Relaxed crystal structures

TiGa3Si2 (P6/mmm), relaxed in r2SCAN:
{"group": "P6/mmm", "cell": {"a": 8.956, "c": 2.687}, "sites": [["Ti", "2c", "1/3", "2/3", 0], ["Ga", "6m", 0.1716, 0.3432, 0.5], ["Si", "1b", 0, 0, 0.5], ["Si", "3g", 0.5, 0, 0.5]]}

TiGa3Si2 (P6322), relaxed in r2SCAN:
{"group": "P6_322", "cell": {"a": 4.875, "c": 8.906}, "sites": [["Ti", "2c", "1/3", "2/3", 0.25], ["Si", "2b", 0, 0, 0.25], ["Si", "2d", "1/3", "2/3", 0.75], ["Ga", "6g", 0.3403, 0, 0]]}

TiGa3Si2 (Cmmm), relaxed in r2SCAN:
{"group": "Cmmm", "cell": {"a": 3.773, "b": 185.306, "c": 3.773}, "sites": [["Ti", "2a", 0, 0, 0], ["Ga", "2c", 0.5, 0, 0.5], ["Ti", "4j", 0.5, 0.0235, 0.5], ["Ga", "4i", 0, 0.0235, 0], ["Ti", "4i", 0, 0.0471, 0], ["Ga", "4j", 0.5, 0.047, 0.5], ["Ti", "4j", 0.5, 0.0706, 0.5], ["Ga", "4i", 0, 0.0705, 0], ["Ti", "4i", 0, 0.0941, 0], ["Ga", "4j", 0.5, 0.0939, 0.5], ["Ti", "4j", 0.5, 0.1177, 0.5], ["Ga", "4i", 0, 0.1173, 0], ["Ti", "4i", 0, 0.141, 0], ["Si", "4j", 0.5, 0.1417, 0.5], ["Ga", "4i", 0.5, 0.0118, 0], ["Ga", "4j", 0, 0.0118, 0.5], ["Ga", "4i", 0.5, 0.0353, 0], ["Ga", "4j", 0, 0.0353, 0.5], ["Ga", "4i", 0.5, 0.0588, 0], ["Ga", "4j", 0, 0.0588, 0.5], ["Ga", "4i", 0.5, 0.0823, 0], ["Ga", "4j", 0, 0.0823, 0.5], ["Ga", "4i", 0.5, 0.1058, 0], ["Ga", "4j", 0, 0.1058, 0.5], ["Ga", "4i", 0.5, 0.1292, 0], ["Ga", "4j", 0, 0.1294, 0.5], ["Ga", "4i", 0.5, 0.1546, 0], ["Ga", "4j", 0, 0.1523, 0.5], ["Si", "4i", 0, 0.1639, 0], ["Si", "4j", 0, 0.1717, 0.5], ["Si", "4j", 0.5, 0.1792, 0.5], ["Si", "4i", 0.5, 0.1867, 0], ["Si", "4i", 0, 0.1941, 0], ["Si", "4j", 0, 0.2016, 0.5], ["Si", "4j", 0.5, 0.209, 0.5], ["Si", "4i", 0.5, 0.2165, 0], ["Si", "4i", 0, 0.2239, 0], ["Si", "4j", 0, 0.2314, 0.5], ["Si", "4j", 0.5, 0.2388, 0.5], ["Si", "4i", 0.5, 0.2463, 0]]}

TiGa3Si2 (Pmmn), relaxed in r2SCAN:
{"group": "Pmmn", "origin": 2, "cell": {"a": 3.564, "b": 3.587, "c": 90.579}, "sites": [["Si", "2b", 0.25, 0.75, 0], ["Ti", "2a", 0.25, 0.25, 0.0218], ["Si", "2a", 0.75, 0.75, 0.0284], ["Si", "2b", 0.75, 0.25, 0.0458], ["Ti", "2b", 0.25, 0.75, 0.0524], ["Si", "2a", 0.25, 0.25, 0.0742], ["Si", "2a", 0.75, 0.75, 0.0743], ["Ti", "2b", 0.75, 0.25, 0.0961], ["Si", "2b", 0.25, 0.75, 0.1027], ["Si", "2a", 0.25, 0.25, 0.1201], ["Ti", "2a", 0.75, 0.75, 0.1265], ["Si", "2b", 0.25, 0.75, 0.1485], ["Si", "2b", 0.75, 0.25, 0.1484], ["Ti", "2a", 0.25, 0.25, 0.1702], ["Si", "2a", 0.75, 0.75, 0.1771], ["Si", "2b", 0.75, 0.25, 0.1946], ["Ti", "2b", 0.25, 0.75, 0.2007], ["Si", "2a", 0.25, 0.25, 0.2227], ["Ga", "2a", 0.75, 0.75, 0.2236], ["Ga", "2b", 0.75, 0.25, 0.2452], ["Ga", "2b", 0.25, 0.75, 0.2617], ["Ga", "2b", 0.75, 0.25, 0.277], ["Ga", "2b", 0.25, 0.75, 0.2932], ["Ga", "2b", 0.75, 0.25, 0.3084], ["Ga", "2b", 0.25, 0.75, 0.3236], ["Ga", "2b", 0.75, 0.25, 0.3387], ["Ga", "2b", 0.25, 0.75, 0.3538], ["Ga", "2b", 0.75, 0.25, 0.3692], ["Ga", "2b", 0.25, 0.75, 0.3845], ["Ga", "2b", 0.75, 0.25, 0.4002], ["Ga", "2b", 0.25, 0.75, 0.4155], ["Ga", "2b", 0.75, 0.25, 0.431], ["Ga", "2b", 0.25, 0.75, 0.4463], ["Ga", "2b", 0.75, 0.25, 0.4615], ["Ga", "2b", 0.25, 0.75, 0.477], ["Ga", "2b", 0.75, 0.25, 0.4921]]}

TiGa3Si2 (Pmma), relaxed in r2SCAN:
{"group": "Pmma", "cell": {"a": 3.768, "b": 3.786, "c": 86.251}, "sites": [["Si", "2e", 0.25, 0, 0.0095], ["Ti", "2f", 0.75, 0.5, 0.0141], ["Ga", "2f", 0.25, 0.5, 0.0386], ["Ga", "2e", 0.75, 0, 0.039], ["Ti", "2e", 0.25, 0, 0.0641], ["Ga", "2f", 0.75, 0.5, 0.064], ["Ga", "2f", 0.25, 0.5, 0.0893], ["Ga", "2e", 0.75, 0, 0.0893], ["Ti", "2f", 0.75, 0.5, 0.1146], ["Ga", "2e", 0.25, 0, 0.1145], ["Ga", "2f", 0.25, 0.5, 0.1398], ["Ga", "2e", 0.75, 0, 0.1399], ["Ti", "2e", 0.25, 0, 0.1652], ["Ga", "2f", 0.75, 0.5, 0.1649], ["Ga", "2f", 0.25, 0.5, 0.1904], ["Ga", "2e", 0.75, 0, 0.1903], ["Ti", "2f", 0.75, 0.5, 0.2157], ["Ga", "2e", 0.25, 0, 0.2153], ["Ga", "2f", 0.25, 0.5, 0.2408], ["Ga", "2e", 0.75, 0, 0.2408], ["Ti", "2e", 0.25, 0, 0.2661], ["Ga", "2f", 0.75, 0.5, 0.2663], ["Ga", "2f", 0.25, 0.5, 0.2901], ["Ga", "2e", 0.75, 0, 0.293], ["Ga", "2e", 0.25, 0, 0.3145], ["Si", "2f", 0.25, 0.5, 0.332], ["Si", "2f", 0.75, 0.5, 0.3479], ["Si", "2e", 0.75, 0, 0.364], ["Si", "2e", 0.25, 0, 0.38], ["Si", "2f", 0.25, 0.5, 0.396], ["Si", "2f", 0.75, 0.5, 0.412], ["Si", "2e", 0.75, 0, 0.428], ["Si", "2e", 0.25, 0, 0.444], ["Si", "2f", 0.25, 0.5, 0.46], ["Si", "2f", 0.75, 0.5, 0.476], ["Si", "2e", 0.75, 0, 0.492]]}

TiGa3Si2 (Imm2), relaxed in r2SCAN:
{"group": "Imm2", "cell": {"a": 3.78, "b": 3.793, "c": 185.063}, "sites": [["Ti", "2a", 0, 0, 0], ["Ti", "2a", 0.5, 0.5, 0.0231], ["Ti", "2a", 0, 0, 0.0467], ["Ti", "2a", 0.5, 0.5, 0.0702], ["Ti", "2a", 0, 0, 0.0937], ["Ti", "2a", 0.5, 0.5, 0.1173], ["Ti", "2a", 0, 0, 0.1408], ["Ti", "2a", 0.5, 0.5, 0.1643], ["Ti", "2a", 0, 0, 0.1878], ["Ti", "2a", 0.5, 0.5, 0.2113], ["Ti", "2a", 0, 0, 0.2349], ["Ti", "2a", 0.5, 0.5, 0.2584], ["Ti", "2a", 0, 0, 0.282], ["Ga", "2a", 0, 0, 0.0234], ["Ga", "2a", 0.5, 0.5, 0.0468], ["Ga", "2a", 0, 0, 0.0703], ["Ga", "2a", 0.5, 0.5, 0.0938], ["Ga", "2a", 0, 0, 0.1173], ["Ga", "2a", 0.5, 0.5, 0.1408], ["Ga", "2a", 0, 0, 0.1643], ["Ga", "2a", 0.5, 0.5, 0.1878], ["Ga", "2a", 0, 0, 0.2113], ["Ga", "2a", 0.5, 0.5, 0.2347], ["Ga", "2a", 0, 0, 0.2581], ["Ga", "2a", 0.5, 0.5, 0.2813], ["Ga", "2b", 0, 0.5, 0.0114], ["Ga", "2b", 0.5, 0, 0.0116], ["Ga", "2b", 0, 0.5, 0.035], ["Ga", "2b", 0.5, 0, 0.0349], ["Ga", "2b", 0, 0.5, 0.0585], ["Ga", "2b", 0.5, 0, 0.0585], ["Ga", "2b", 0, 0.5, 0.082], ["Ga", "2b", 0.5, 0, 0.082], ["Ga", "2b", 0, 0.5, 0.1055], ["Ga", "2b", 0.5, 0, 0.1055], ["Ga", "2b", 0, 0.5, 0.129], ["Ga", "2b", 0.5, 0, 0.129], ["Ga", "2b", 0, 0.5, 0.1525], ["Ga", "2b", 0.5, 0, 0.1525], ["Ga", "2b", 0, 0.5, 0.176], ["Ga", "2b", 0.5, 0, 0.176], ["Ga", "2b", 0, 0.5, 0.1995], ["Ga", "2b", 0.5, 0, 0.1995], ["Ga", "2b", 0, 0.5, 0.223], ["Ga", "2b", 0.5, 0, 0.223], ["Ga", "2b", 0, 0.5, 0.2465], ["Ga", "2b", 0.5, 0, 0.2465], ["Ga", "2b", 0, 0.5, 0.2701], ["Ga", "2b", 0.5, 0, 0.27], ["Ga", "2b", 0, 0.5, 0.2938], ["Ga", "2b", 0.5, 0, 0.2927], ["Ga", "2a", 0.5, 0.5, 0.3035], ["Si", "2b", 0.5, 0, 0.3115], ["Si", "2a", 0, 0, 0.3189], ["Si", "2b", 0, 0.5, 0.3263], ["Si", "2a", 0.5, 0.5, 0.3338], ["Si", "2b", 0.5, 0, 0.3412], ["Si", "2a", 0, 0, 0.3487], ["Si", "2b", 0, 0.5, 0.3561], ["Si", "2a", 0.5, 0.5, 0.3635], ["Si", "2b", 0.5, 0, 0.371], ["Si", "2a", 0, 0, 0.3784], ["Si", "2b", 0, 0.5, 0.3859], ["Si", "2a", 0.5, 0.5, 0.3933], ["Si", "2b", 0.5, 0, 0.4008], ["Si", "2a", 0, 0, 0.4082], ["Si", "2b", 0, 0.5, 0.4156], ["Si", "2a", 0.5, 0.5, 0.4231], ["Si", "2b", 0.5, 0, 0.4305], ["Si", "2a", 0, 0, 0.438], ["Si", "2b", 0, 0.5, 0.4454], ["Si", "2a", 0.5, 0.5, 0.4529], ["Si", "2b", 0.5, 0, 0.4603], ["Si", "2a", 0, 0, 0.4677], ["Si", "2b", 0, 0.5, 0.4752], ["Si", "2a", 0.5, 0.5, 0.4825], ["Si", "2b", 0.5, 0, 0.4897], ["Si", "2a", 0, 0, 0.4982]]}

TiGa3Si2 (Pmma), relaxed in r2SCAN:
{"group": "Pmma", "cell": {"a": 3.793, "b": 3.798, "c": 85.296}, "sites": [["Ga", "2e", 0.25, 0, 0.0106], ["Ti", "2f", 0.75, 0.5, 0.0139], ["Ga", "2f", 0.25, 0.5, 0.0387], ["Ga", "2e", 0.75, 0, 0.0387], ["Ti", "2e", 0.25, 0, 0.0647], ["Ga", "2f", 0.75, 0.5, 0.064], ["Ga", "2f", 0.25, 0.5, 0.0899], ["Ga", "2e", 0.75, 0, 0.09], ["Ti", "2f", 0.75, 0.5, 0.1156], ["Ga", "2e", 0.25, 0, 0.1153], ["Ga", "2f", 0.25, 0.5, 0.1409], ["Ga", "2e", 0.75, 0, 0.141], ["Ti", "2e", 0.25, 0, 0.1666], ["Ga", "2f", 0.75, 0.5, 0.1661], ["Ga", "2f", 0.25, 0.5, 0.1918], ["Ga", "2e", 0.75, 0, 0.1918], ["Ti", "2f", 0.75, 0.5, 0.2176], ["Ga", "2e", 0.25, 0, 0.2166], ["Ga", "2f", 0.25, 0.5, 0.2427], ["Ga", "2e", 0.75, 0, 0.2426], ["Ti", "2e", 0.25, 0, 0.2689], ["Ga", "2f", 0.75, 0.5, 0.2667], ["Ga", "2f", 0.25, 0.5, 0.2949], ["Ga", "2e", 0.75, 0, 0.2909], ["Si", "2f", 0.75, 0.5, 0.3141], ["Si", "2e", 0.75, 0, 0.3307], ["Si", "2e", 0.25, 0, 0.3469], ["Si", "2f", 0.25, 0.5, 0.3629], ["Si", "2f", 0.75, 0.5, 0.3791], ["Si", "2e", 0.75, 0, 0.3952], ["Si", "2e", 0.25, 0, 0.4113], ["Si", "2f", 0.25, 0.5, 0.4274], ["Si", "2f", 0.75, 0.5, 0.4436], ["Si", "2e", 0.75, 0, 0.4597], ["Si", "2e", 0.25, 0, 0.4758], ["Si", "2f", 0.25, 0.5, 0.4919]]}

TiGa3Si2 (Pmm2), relaxed in r2SCAN:
{"group": "Pmm2", "cell": {"a": 3.778, "b": 3.788, "c": 92.816}, "sites": [["Ga", "1a", 0, 0, 0], ["Ga", "1c", 0.5, 0, 0.0194], ["Ga", "1b", 0, 0.5, 0.0214], ["Ti", "1d", 0.5, 0.5, 0.0422], ["Si", "1a", 0, 0, 0.0473], ["Si", "1c", 0.5, 0, 0.0642], ["Ti", "1b", 0, 0.5, 0.0687], ["Ga", "1a", 0, 0, 0.0918], ["Ga", "1d", 0.5, 0.5, 0.0914], ["Ti", "1c", 0.5, 0, 0.1151], ["Ga", "1b", 0, 0.5, 0.1149], ["Ga", "1a", 0, 0, 0.1385], ["Ga", "1d", 0.5, 0.5, 0.1385], ["Ti", "1b", 0, 0.5, 0.162], ["Ga", "1c", 0.5, 0, 0.1619], ["Ga", "1a", 0, 0, 0.1854], ["Ga", "1d", 0.5, 0.5, 0.1854], ["Ti", "1c", 0.5, 0, 0.2089], ["Ga", "1b", 0, 0.5, 0.2088], ["Ga", "1a", 0, 0, 0.2323], ["Ga", "1d", 0.5, 0.5, 0.2323], ["Ti", "1b", 0, 0.5, 0.2558], ["Ga", "1c", 0.5, 0, 0.2558], ["Ga", "1a", 0, 0, 0.2792], ["Ga", "1d", 0.5, 0.5, 0.2792], ["Ti", "1c", 0.5, 0, 0.3027], ["Ga", "1b", 0, 0.5, 0.3027], ["Ga", "1a", 0, 0, 0.3261], ["Ga", "1d", 0.5, 0.5, 0.3261], ["Ti", "1b", 0, 0.5, 0.3496], ["Ga", "1c", 0.5, 0, 0.3496], ["Ga", "1a", 0, 0, 0.373], ["Ga", "1d", 0.5, 0.5, 0.373], ["Ti", "1c", 0.5, 0, 0.3965], ["Ga", "1b", 0, 0.5, 0.3964], ["Ga", "1a", 0, 0, 0.4199], ["Ga", "1d", 0.5, 0.5, 0.4199], ["Ti", "1b", 0, 0.5, 0.4434], ["Ga", "1c", 0.5, 0, 0.4433], ["Ga", "1a", 0, 0, 0.4668], ["Ga", "1d", 0.5, 0.5, 0.4668], ["Ti", "1c", 0.5, 0, 0.4903], ["Ga", "1b", 0, 0.5, 0.49], ["Ga", "1a", 0, 0, 0.5136], ["Ga", "1d", 0.5, 0.5, 0.5136], ["Ti", "1b", 0, 0.5, 0.5373], ["Ga", "1c", 0.5, 0, 0.5365], ["Ga", "1a", 0, 0, 0.5603], ["Ga", "1d", 0.5, 0.5, 0.5606], ["Ti", "1c", 0.5, 0, 0.5844], ["Ga", "1b", 0, 0.5, 0.5829], ["Ga", "1a", 0, 0, 0.6056], ["Ga", "1d", 0.5, 0.5, 0.6078], ["Ga", "1b", 0, 0.5, 0.6273], ["Si", "1a", 0, 0, 0.6431], ["Si", "1c", 0.5, 0, 0.6578], ["Si", "1d", 0.5, 0.5, 0.6727], ["Si", "1b", 0, 0.5, 0.6876], ["Si", "1a", 0, 0, 0.7024], ["Si", "1c", 0.5, 0, 0.7173], ["Si", "1d", 0.5, 0.5, 0.7321], ["Si", "1b", 0, 0.5, 0.747], ["Si", "1a", 0, 0, 0.7618], ["Si", "1c", 0.5, 0, 0.7767], ["Si", "1d", 0.5, 0.5, 0.7915], ["Si", "1b", 0, 0.5, 0.8064], ["Si", "1a", 0, 0, 0.8212], ["Si", "1c", 0.5, 0, 0.8361], ["Si", "1d", 0.5, 0.5, 0.8509], ["Si", "1b", 0, 0.5, 0.8658], ["Si", "1a", 0, 0, 0.8806], ["Si", "1c", 0.5, 0, 0.8955], ["Si", "1d", 0.5, 0.5, 0.9103], ["Si", "1b", 0, 0.5, 0.9252], ["Si", "1a", 0, 0, 0.9401], ["Si", "1c", 0.5, 0, 0.9549], ["Si", "1d", 0.5, 0.5, 0.9698], ["Si", "1b", 0, 0.5, 0.9846]]}

TiGa3Si2 (P4/mbm), relaxed in r2SCAN:
{"group": "P4/mbm", "cell": {"a": 5.976, "c": 11.241}, "sites": [["Ti", "4e", 0, 0, 0.2384], ["Ga", "2a", 0, 0, 0], ["Ga", "2b", 0, 0, 0.5], ["Si", "8k", 0.3598, 0.8598, 0.1121], ["Ga", "8k", 0.1526, 0.6526, 0.3793]]}

TiGa3Si2 (Cmc21), relaxed in r2SCAN:
{"group": "Cmc2_1", "cell": {"a": 3.693, "b": 58.006, "c": 5.493}, "sites": [["Ti", "4a", 0, 0.0698, 0], ["Ti", "4a", 0, 0.2799, 0.309], ["Ti", "4a", 0, 0.3701, 0.994], ["Ga", "4a", 0, 0.0241, 0.8285], ["Ga", "4a", 0, 0.0566, 0.4937], ["Ga", "4a", 0, 0.1615, 0.3252], ["Ga", "4a", 0, 0.1883, 0.975], ["Ga", "4a", 0, 0.2931, 0.8072], ["Ga", "4a", 0, 0.325, 0.1494], ["Ga", "4a", 0, 0.3569, 0.494], ["Ga", "4a", 0, 0.4622, 0.6531], ["Ga", "4a", 0, 0.493, 0.9952], ["Si", "4a", 0, 0.1132, 0.2077], ["Si", "4a", 0, 0.1135, 0.7839], ["Si", "4a", 0, 0.2364, 0.5162], ["Si", "4a", 0, 0.2366, 0.0923], ["Si", "4a", 0, 0.4139, 0.2084], ["Si", "4a", 0, 0.4133, 0.7862]]}
